Relaxed structures from a DFT study of one Li atom on free-standing monolayer h-BN with a 21.8° tilt boundary of pentagons and heptagons, with N-N bonds

They can include metastable forms and reference structures, such as a clean host or a free molecule. Learned potentials proposed many of the starting structures, and made any amorphous part.

A slab (B48LiN48, net moment 1 μB), relaxed in r2SCAN+rVV10:
97
Lattice="13.253 0 0 0 19.338 0 0 0 14" pbc="T T F"
N 2.92 19.324 5.569
N 9.55 19.323 5.573
N 5.158 0.702 5.741
B 3.787 1.097 5.69
B 10.413 1.091 5.715
B 3.786 18.219 5.719
B 10.412 18.216 5.695
N 11.791 18.609 5.738
N 11.787 0.7 5.757
N 5.157 18.61 5.759
B 8.155 19.323 5.839
B 1.535 0.004 5.855
N 3.295 2.385 5.919
N 9.922 16.928 5.931
N 7.586 1.345 5.998
N 0.962 1.353 5.997
B 6.177 1.669 5.983
B 12.801 1.671 5.996
N 9.922 2.377 5.955
N 3.294 16.931 5.962
B 6.176 17.642 5.993
B 12.793 17.642 6.007
N 7.586 17.962 5.992
B 1.873 2.516 6.082
B 8.495 2.505 6.1
B 1.878 16.798 6.134
B 8.495 16.802 6.089
N 0.961 17.977 6.102
N 5.683 3.045 6.178
N 12.309 3.044 6.194
B 4.271 3.393 6.207
B 10.896 3.388 6.232
B 4.272 15.92 6.241
B 10.894 15.918 6.22
N 5.682 16.268 6.198
N 12.31 16.266 6.193
N 1.401 3.845 6.37
N 8.026 3.839 6.382
B 6.615 4.118 6.434
B 13.241 4.118 6.439
B 6.615 15.194 6.446
N 1.4 15.472 6.41
N 8.027 15.47 6.381
N 3.79 4.707 6.536
N 10.416 14.606 6.55
B 13.24 15.192 6.457
N 10.416 4.703 6.555
B 2.355 4.911 6.611
B 8.98 4.905 6.625
B 2.356 14.402 6.646
B 8.979 14.403 6.623
N 3.79 14.608 6.569
N 6.146 5.458 6.726
N 12.773 5.458 6.732
N 6.146 13.854 6.741
N 12.773 13.854 6.743
B 4.741 5.77 6.786
B 11.367 5.768 6.797
B 4.742 13.542 6.81
B 11.366 13.542 6.801
N 1.875 6.216 6.968
N 8.501 6.214 6.975
B 0.454 6.513 7.017
B 7.08 6.512 7.018
B 0.454 12.799 7.035
B 7.08 12.798 7.026
N 1.875 13.097 6.992
N 8.501 13.097 6.978
N 4.277 7.107 7.09
N 10.903 7.106 7.097
N 4.277 12.205 7.108
N 10.903 12.204 7.1
B 2.85 7.238 7.257
B 9.475 7.237 7.262
N 6.596 7.864 7.314
N 13.223 7.864 7.314
B 5.187 8.249 7.28
B 11.813 8.248 7.282
B 5.187 11.061 7.288
B 11.813 11.061 7.287
N 6.596 11.447 7.32
N 13.223 11.447 7.325
B 2.85 12.073 7.276
B 9.475 12.073 7.265
N 4.638 9.655 7.417
N 11.264 9.655 7.417
B 0.966 8.825 7.64
B 7.593 8.825 7.639
B 3.197 9.654 7.647
B 9.823 9.655 7.644
B 0.966 10.484 7.646
B 7.593 10.484 7.641
N 2.365 8.479 7.699
N 8.991 8.479 7.699
N 2.365 10.83 7.709
N 8.991 10.831 7.701
Li 0.87 18.223 8.431

A slab (B48LiN48, net moment 1 μB), relaxed in r2SCAN+rVV10:
97
Lattice="13.253 0 0 0 19.338 0 0 0 14" pbc="T T F"
N 2.922 19.318 5.772
N 9.557 19.318 5.819
N 5.159 0.695 5.943
B 3.787 1.088 5.895
B 3.787 18.211 5.907
B 10.405 1.093 5.959
B 10.405 18.207 5.977
N 5.159 18.604 5.951
B 1.531 19.319 6.038
B 8.15 19.319 6.047
N 11.779 0.697 6.108
N 3.297 2.38 6.115
N 9.921 2.387 6.123
N 3.297 16.921 6.141
N 11.779 18.605 6.121
N 0.964 1.347 6.188
N 7.587 1.345 6.175
B 6.176 1.667 6.167
B 12.817 1.681 6.236
N 9.921 16.916 6.159
B 6.175 17.634 6.186
N 0.964 17.955 6.202
N 7.587 17.956 6.192
B 1.875 2.511 6.27
B 8.492 2.51 6.266
B 1.875 16.791 6.296
B 8.492 16.793 6.297
B 12.817 17.621 6.256
N 5.684 3.044 6.358
N 12.312 3.052 6.373
B 4.272 3.391 6.392
B 10.898 3.398 6.399
B 4.272 15.912 6.425
B 10.898 15.906 6.437
N 5.684 16.259 6.388
N 12.312 16.252 6.407
N 8.026 3.845 6.54
N 1.403 3.844 6.553
B 6.614 4.12 6.604
B 13.246 4.127 6.613
B 6.614 15.184 6.64
B 13.246 15.178 6.649
N 1.403 15.46 6.588
N 8.026 15.46 6.578
N 3.791 4.706 6.719
N 10.417 4.712 6.711
B 2.357 4.91 6.794
B 8.98 4.911 6.785
B 2.357 14.395 6.831
B 8.98 14.394 6.825
N 3.791 14.599 6.756
N 10.417 14.594 6.753
N 6.147 5.459 6.901
N 12.775 5.464 6.9
N 6.147 13.845 6.937
N 12.775 13.841 6.938
B 4.742 5.769 6.968
B 11.369 5.774 6.965
B 4.742 13.535 7.002
B 11.369 13.531 7.002
N 8.502 6.216 7.145
N 1.877 6.215 7.152
B 0.456 6.515 7.199
B 7.081 6.512 7.195
B 0.456 12.788 7.231
B 7.081 12.791 7.227
N 1.877 13.089 7.187
N 8.502 13.088 7.182
N 4.278 7.104 7.278
N 10.905 7.107 7.276
N 4.278 12.198 7.305
N 10.904 12.196 7.304
B 2.851 7.235 7.449
B 9.477 7.236 7.444
N 6.597 7.861 7.502
N 13.225 7.862 7.507
B 5.188 8.245 7.472
B 11.815 8.247 7.474
B 5.188 11.055 7.488
B 11.815 11.054 7.49
N 6.597 11.44 7.523
N 13.225 11.438 7.528
B 2.851 12.066 7.475
B 9.477 12.066 7.472
N 4.638 9.65 7.617
N 11.265 9.65 7.618
B 0.968 8.819 7.843
B 7.593 8.819 7.837
B 9.824 9.649 7.848
B 7.593 10.478 7.848
N 2.367 8.472 7.9
N 8.992 8.472 7.896
B 3.199 9.649 7.85
B 0.969 10.478 7.854
N 2.367 10.825 7.915
N 8.992 10.824 7.912
Li 11.663 19.328 8.228

A slab (B48LiN48, net moment 1 μB), relaxed in r2SCAN+rVV10:
97
Lattice="13.253 0 0 0 19.338 0 0 0 14" pbc="T T F"
N 2.946 0 5.232
N 9.572 0 5.22
B 10.434 18.231 5.349
N 5.182 0.715 5.414
N 11.808 0.715 5.398
B 3.809 1.107 5.365
B 10.434 1.108 5.35
B 3.809 18.232 5.364
N 5.182 18.624 5.413
N 11.808 18.623 5.397
B 1.552 0 5.491
B 8.178 0 5.491
N 0.983 1.361 5.648
B 6.2 1.682 5.646
B 12.827 1.684 5.64
N 3.317 2.395 5.599
N 9.944 2.396 5.588
N 3.317 16.943 5.596
N 9.944 16.942 5.585
B 6.2 17.656 5.644
B 12.827 17.655 5.638
N 0.983 17.977 5.647
N 7.61 17.977 5.649
N 7.61 1.361 5.651
B 1.892 2.522 5.747
B 8.518 2.521 5.745
B 1.892 16.817 5.745
B 8.518 16.817 5.743
N 5.705 3.057 5.846
N 12.331 3.058 5.837
N 5.705 16.281 5.843
N 12.331 16.28 5.834
B 4.293 3.404 5.879
B 10.918 3.405 5.871
B 4.293 15.934 5.876
B 10.918 15.934 5.868
N 1.422 3.854 6.035
N 8.049 3.854 6.035
N 1.422 15.484 6.032
N 8.049 15.484 6.032
B 0.01 4.131 6.091
B 6.637 4.131 6.095
B 0.01 15.207 6.088
B 6.637 15.207 6.091
N 3.811 4.718 6.206
N 10.438 4.718 6.202
N 3.811 14.62 6.202
N 10.438 14.62 6.198
B 2.376 4.92 6.276
B 9.002 4.92 6.275
B 2.376 14.418 6.273
B 9.002 14.418 6.271
N 6.168 5.471 6.388
N 12.794 5.471 6.385
B 4.762 5.782 6.45
B 11.389 5.782 6.447
B 4.762 13.556 6.447
B 11.389 13.556 6.444
N 6.168 13.867 6.384
N 12.794 13.867 6.382
N 1.896 6.228 6.629
N 8.523 6.228 6.629
N 1.896 13.11 6.626
N 8.523 13.11 6.626
B 0.475 6.526 6.673
B 7.102 6.526 6.674
N 4.298 7.12 6.75
N 10.925 7.12 6.748
N 4.298 12.218 6.747
N 10.925 12.218 6.746
B 0.475 12.812 6.67
B 7.102 12.812 6.671
B 2.871 7.251 6.915
B 9.497 7.251 6.915
B 5.208 8.263 6.934
B 11.835 8.263 6.933
B 5.208 11.076 6.933
B 11.835 11.076 6.931
B 2.871 12.087 6.913
B 9.497 12.087 6.912
N 6.618 7.878 6.969
N 13.244 7.878 6.968
N 6.618 11.461 6.967
N 13.244 11.461 6.966
N 4.659 9.669 7.067
N 11.285 9.669 7.066
B 0.987 8.84 7.291
B 7.614 8.84 7.291
B 3.218 9.669 7.295
B 9.845 9.669 7.294
B 0.987 10.499 7.29
B 7.614 10.499 7.29
N 2.386 8.493 7.352
N 9.013 8.493 7.352
N 2.386 10.845 7.351
N 9.013 10.845 7.35
Li 11.569 19.333 8.78

A slab (B48LiN48, net moment 1 μB), relaxed in r2SCAN+rVV10:
97
Lattice="13.253 0 0 0 19.338 0 0 0 14" pbc="T T F"
Li 2.748 0.001 4.771
N 2.918 19.325 6.998
N 9.549 19.325 7.114
B 3.79 1.098 7.219
B 3.79 18.213 7.208
B 10.412 18.218 7.241
N 5.155 0.7 7.294
N 11.785 0.7 7.302
B 10.412 1.093 7.25
N 5.155 18.61 7.287
N 11.785 18.611 7.296
B 1.523 19.324 7.361
B 8.155 19.324 7.373
N 0.963 1.34 7.542
N 7.585 1.345 7.539
B 6.178 1.668 7.534
B 12.801 1.665 7.536
N 3.294 2.373 7.496
N 9.92 2.379 7.49
N 3.294 16.936 7.475
N 9.92 16.929 7.47
B 6.178 17.64 7.521
B 12.801 17.643 7.523
N 0.963 17.968 7.532
N 7.585 17.963 7.528
B 1.869 2.505 7.641
B 8.495 2.506 7.637
B 1.869 16.803 7.622
B 8.495 16.803 7.619
N 5.682 3.039 7.742
N 12.31 3.039 7.739
B 10.896 15.921 7.747
N 5.682 16.269 7.721
N 12.31 16.268 7.718
B 4.271 3.384 7.78
B 10.896 3.387 7.77
B 4.271 15.923 7.756
N 1.4 3.834 7.935
N 8.026 3.838 7.928
N 1.4 15.473 7.91
N 8.026 15.469 7.904
B 6.615 4.114 7.988
B 13.24 4.113 7.988
B 6.615 15.193 7.964
B 13.24 15.194 7.964
N 3.789 4.697 8.107
N 10.416 4.701 8.096
B 2.353 14.405 8.148
B 8.98 14.403 8.14
N 3.789 14.61 8.081
N 10.416 14.605 8.07
B 2.353 4.902 8.173
B 8.98 4.904 8.165
N 6.145 5.453 8.28
N 12.772 5.453 8.278
B 4.74 5.764 8.343
B 11.367 5.766 8.337
B 4.74 13.543 8.319
B 11.366 13.542 8.313
N 6.145 13.854 8.256
N 12.772 13.854 8.254
N 1.874 6.21 8.52
N 8.5 6.212 8.516
B 0.453 12.799 8.539
B 7.079 12.798 8.539
N 1.874 13.098 8.497
N 8.5 13.095 8.492
B 0.453 6.509 8.561
B 7.079 6.51 8.56
N 4.276 7.103 8.636
N 10.903 7.104 8.632
N 4.276 12.205 8.618
N 10.903 12.204 8.614
B 2.849 7.235 8.8
B 9.475 7.236 8.797
N 6.595 7.863 8.85
N 13.222 7.862 8.848
B 5.186 8.248 8.814
B 11.813 8.248 8.811
B 5.186 11.062 8.803
B 11.812 11.061 8.801
N 6.595 11.447 8.836
N 13.222 11.447 8.834
B 2.848 12.074 8.781
B 9.475 12.073 8.779
N 4.637 9.655 8.94
N 11.264 9.655 8.939
N 2.364 8.48 9.228
N 8.991 8.48 9.229
B 0.965 8.826 9.164
B 7.592 8.826 9.166
B 3.196 9.656 9.166
B 9.823 9.656 9.166
B 0.965 10.485 9.157
B 7.592 10.485 9.159
N 2.364 10.832 9.218
N 8.991 10.832 9.219

A slab (B48LiN48, net moment 1 μB), relaxed in r2SCAN+rVV10:
97
Lattice="13.253 0 0 0 19.338 0 0 0 14" pbc="T T F"
Li 12.113 19.327 4.939
N 9.563 19.336 6.92
N 11.809 0.723 6.992
B 10.419 1.11 7.015
B 10.419 18.225 7.03
N 11.809 18.612 7.001
N 2.94 19.336 6.953
N 5.175 0.713 7.126
B 3.803 1.105 7.074
B 3.803 18.231 7.09
N 5.175 18.623 7.136
B 1.547 -0.001 7.198
B 8.167 -0.001 7.205
B 12.827 1.692 7.32
N 3.311 2.394 7.302
N 9.937 2.389 7.291
N 3.311 16.945 7.334
N 9.938 16.949 7.32
B 12.827 17.646 7.339
N 0.974 1.36 7.358
N 7.603 1.358 7.36
B 6.192 1.681 7.351
B 8.51 2.518 7.449
B 6.192 17.657 7.371
N 0.974 17.978 7.375
N 7.603 17.98 7.376
B 1.888 2.522 7.451
N 5.699 3.057 7.545
N 12.326 3.053 7.537
B 1.888 16.817 7.481
B 8.51 16.821 7.477
B 4.287 3.404 7.575
B 10.912 3.401 7.568
B 4.287 15.937 7.613
B 10.912 15.939 7.602
N 5.699 16.284 7.578
N 12.326 16.287 7.569
N 1.416 3.853 7.734
N 8.043 3.85 7.735
B 0.006 4.13 7.789
B 6.631 4.13 7.79
B 0.006 15.211 7.825
B 6.631 15.211 7.826
N 1.416 15.488 7.772
N 8.043 15.49 7.771
N 3.806 4.718 7.899
N 10.433 4.713 7.898
N 3.806 14.623 7.94
N 10.433 14.628 7.937
B 2.37 4.921 7.969
B 8.996 4.918 7.968
B 2.37 14.42 8.009
B 8.996 14.423 8.006
N 6.162 5.471 8.078
N 12.789 5.468 8.081
B 4.757 5.782 8.14
B 11.384 5.779 8.141
N 6.162 13.871 8.116
N 12.789 13.873 8.118
B 4.757 13.559 8.176
B 11.384 13.561 8.175
N 1.89 6.228 8.32
N 8.518 6.226 8.317
B 0.47 6.525 8.365
B 7.096 6.525 8.362
N 4.293 7.12 8.441
N 10.92 7.118 8.439
B 0.47 12.815 8.398
B 7.097 12.815 8.395
N 1.89 13.113 8.357
N 8.518 13.114 8.353
N 4.293 12.219 8.47
N 10.92 12.221 8.467
B 9.492 7.249 8.602
B 2.865 7.251 8.605
B 5.203 8.262 8.628
B 11.829 8.261 8.627
B 5.203 11.075 8.644
B 11.83 11.076 8.643
B 2.865 12.087 8.634
B 9.492 12.088 8.629
N 6.613 7.877 8.658
N 13.239 7.876 8.661
N 6.613 11.461 8.68
N 13.239 11.462 8.682
N 4.654 9.668 8.769
N 11.281 9.668 8.765
N 2.38 8.492 9.044
N 9.008 8.491 9.039
B 0.982 8.837 8.984
B 7.609 8.838 8.981
B 3.213 9.667 8.995
B 9.84 9.667 8.99
B 0.982 10.497 8.996
B 7.609 10.497 8.992
N 2.381 10.842 9.061
N 9.008 10.842 9.055

A slab (B48LiN48, net moment 1 μB), relaxed in r2SCAN+rVV10:
97
Lattice="13.253 0 0 0 19.338 0 0 0 14" pbc="T T F"
N 11.808 0.873 5.686
B 10.451 1.103 6.022
B 12.762 1.798 6.093
N 9.905 2.422 6.156
N 2.896 19.306 6.154
N 5.142 0.691 6.347
B 3.766 1.076 6.277
B 3.774 18.203 6.304
N 9.628 0.01 6.445
B 8.497 2.531 6.448
N 12.303 3.168 6.372
B 10.87 3.461 6.398
N 5.152 18.6 6.355
B 1.488 19.303 6.387
B 8.207 0.005 6.549
N 0.898 1.369 6.476
N 7.593 1.359 6.478
B 6.177 1.664 6.497
N 3.271 2.371 6.479
B 1.844 2.523 6.568
N 3.284 16.917 6.551
N 5.671 3.045 6.662
B 4.258 3.388 6.71
N 8.018 3.867 6.738
B 13.23 4.195 6.741
B 1.856 16.788 6.721
B 6.185 17.658 6.664
N 0.934 17.951 6.673
N 1.384 3.873 6.78
N 10.398 4.761 6.803
B 4.27 15.917 6.846
N 7.594 17.999 6.777
B 6.606 4.127 6.861
B 8.965 4.943 6.947
N 5.684 16.276 6.852
N 3.778 4.711 7.007
N 1.396 15.45 7.014
N 12.307 16.236 7.033
B 8.505 16.854 6.999
B 12.776 17.617 6.966
B 10.479 18.325 6.96
B 2.344 4.926 7.053
N 12.761 5.516 7.077
B 11.349 5.809 7.122
B 6.615 15.204 7.122
B 13.239 15.16 7.128
N 8.025 15.493 7.15
N 9.928 17.02 7.109
N 6.135 5.465 7.171
B 2.353 14.385 7.229
N 3.789 14.596 7.162
B 10.887 15.956 7.174
B 4.731 5.772 7.255
N 10.405 14.613 7.335
N 11.835 18.619 7.281
N 1.863 6.229 7.42
N 8.489 6.233 7.368
B 4.739 13.533 7.407
N 12.767 13.819 7.378
N 6.144 13.85 7.373
B 8.97 14.415 7.372
B 0.443 6.538 7.453
B 7.069 6.518 7.46
N 10.889 7.123 7.512
B 11.357 13.532 7.476
N 4.267 7.103 7.585
B 0.451 12.768 7.628
N 1.873 13.072 7.573
N 8.491 13.089 7.649
B 9.462 7.242 7.699
N 4.273 12.189 7.69
N 10.892 12.187 7.732
B 7.072 12.791 7.661
B 2.84 7.234 7.757
N 6.586 7.856 7.811
N 13.212 7.867 7.819
B 5.177 8.24 7.798
B 11.801 8.249 7.775
B 5.18 11.047 7.867
B 11.804 11.043 7.877
N 6.588 11.431 7.925
N 13.217 11.418 7.914
B 2.846 12.052 7.857
B 9.465 12.058 7.905
Li 12.856 0.646 8.028
N 4.629 9.639 7.976
N 11.25 9.64 7.973
N 8.981 8.453 8.221
B 0.959 8.806 8.197
B 7.582 8.803 8.175
B 3.19 9.634 8.216
B 9.811 9.632 8.208
B 0.962 10.461 8.236
B 7.581 10.462 8.235
N 2.357 8.455 8.251
N 2.362 10.809 8.301
N 8.98 10.805 8.314

A slab (B48LiN48, net moment 1 μB), relaxed in r2SCAN+rVV10:
97
Lattice="13.253 0 0 0 19.338 0 0 0 14" pbc="T T F"
Li 12.279 0.003 4.872
N 11.796 1.111 6.296
N 11.796 18.23 6.294
N 9.593 0.001 6.696
B 10.438 1.174 6.725
B 10.438 18.167 6.723
N 2.912 0.001 6.931
B 12.771 1.823 7.032
B 12.771 17.516 7.028
B 1.486 0 7.063
B 8.219 0.001 7.142
N 5.158 0.714 7.144
B 3.781 1.105 7.082
B 3.781 18.233 7.076
N 5.159 18.625 7.141
N 0.922 1.39 7.168
N 0.922 17.948 7.163
N 3.289 2.396 7.309
N 9.928 2.374 7.308
N 3.29 16.942 7.299
N 9.928 16.965 7.304
N 7.612 1.343 7.373
B 6.193 1.664 7.389
B 1.854 2.527 7.408
B 1.854 16.811 7.4
B 6.193 17.674 7.385
N 7.612 17.996 7.37
B 8.513 2.498 7.52
B 8.513 16.84 7.515
N 5.69 3.039 7.614
N 12.308 3.109 7.566
B 4.273 3.391 7.63
B 10.889 3.399 7.631
B 4.273 15.947 7.62
B 10.889 15.939 7.624
N 12.309 16.229 7.559
N 5.69 16.299 7.606
N 1.4 3.858 7.761
N 1.4 15.48 7.75
N 8.034 3.822 7.868
B 6.621 4.105 7.899
B 13.244 4.147 7.871
B 6.622 15.232 7.891
B 13.244 15.19 7.862
N 8.035 15.515 7.861
N 3.793 4.706 7.969
N 10.412 4.695 8.042
B 2.357 4.912 8.038
B 2.357 14.425 8.028
N 3.794 14.631 7.958
N 10.412 14.643 8.034
B 8.979 4.895 8.117
B 8.979 14.443 8.109
N 6.151 5.45 8.189
N 12.774 5.47 8.22
B 4.745 5.768 8.229
B 4.745 13.57 8.22
N 6.151 13.887 8.18
N 12.774 13.868 8.211
B 11.365 5.764 8.287
B 11.365 13.574 8.279
N 1.879 6.218 8.418
N 1.879 13.119 8.408
N 8.501 6.207 8.461
B 0.457 6.523 8.487
B 7.08 6.509 8.48
N 4.281 7.111 8.52
N 4.281 12.227 8.513
B 0.457 12.815 8.478
B 7.081 12.829 8.472
N 8.501 13.13 8.452
N 10.903 7.107 8.58
N 10.903 12.231 8.573
B 2.854 7.244 8.691
B 9.473 7.239 8.73
N 6.597 7.869 8.747
B 5.189 8.257 8.702
B 11.813 8.256 8.748
B 5.189 11.081 8.698
B 11.813 11.082 8.744
N 6.597 11.47 8.741
B 2.854 12.094 8.683
B 9.473 12.099 8.723
N 13.225 7.876 8.776
N 4.643 9.669 8.825
N 13.225 11.463 8.771
N 11.264 9.669 8.867
N 2.372 8.492 9.119
N 8.987 8.494 9.128
B 0.973 8.84 9.075
B 7.59 8.839 9.056
B 3.203 9.669 9.054
B 9.82 9.669 9.076
B 0.973 10.499 9.072
B 7.589 10.5 9.053
N 2.372 10.846 9.113
N 8.987 10.845 9.123
